Trigonal Y3Si2I from first principles

The formula and the starting structure were drawn at random, so another structure may well be more stable.

How was it computed?
PBEsol: plane-wave DFT (VASP), gave the structure
PET-OMat-S: machine-learned potential, relaxed for itself

Computing times, on virtual CPUs of a shared server
Method | k-points | One run
PBEsol (VASP) | 10×10×4 | 4.8 min on 1 CPU
PET-OMat-S | n/a | under 1 s on 1 CPU
One run is the wall time to compute the 6-atom cell from scratch, at fixed geometry with those k-points, plus any analysis of its bands, orbitals and charges, which differs between methods.

The density of states is a broadened average over interpolated bands, and can be 20% or more from the value at the Fermi level itself. The formation energy's elemental references include the I2 molecule.

What does the calculation predict?
Property | PBEsol | PET-OMat-S
Formation energy (eV/atom) | −0.899 | −0.850
Volume per atom (Å³) | 26.21 | 27.67
Bulk modulus (GPa) | 50 | 42
Density of states at E_F (states/eV per atom) | 0.33 | n/a
Shear modulus (GPa) | 26 | 27
Highest phonon at Γ (cm⁻¹) | 289 | 281

It has no band gap in PBEsol, and the states at the Fermi level are mainly Y d and Si p.

What is known of its stability?
At 0 K, PBEsol finds no imaginary vibration at the zone centre.

Where are the atoms?
data_Y3Si2I
_symmetry_space_group_name_H-M 'P-3m1'
_symmetry_Int_Tables_number 164
_cell_length_a 4.136
_cell_length_b 4.136
_cell_length_c 10.613
_cell_angle_alpha 90
_cell_angle_beta 90
_cell_angle_gamma 120
loop_
_atom_site_label
_atom_site_fract_x
_atom_site_fract_y
_atom_site_fract_z
Si1 0.3333 0.6667 0.3428
Y1 0.6667 0.3333 0.2098
Y2 0 0 0.5
I1 0 0 0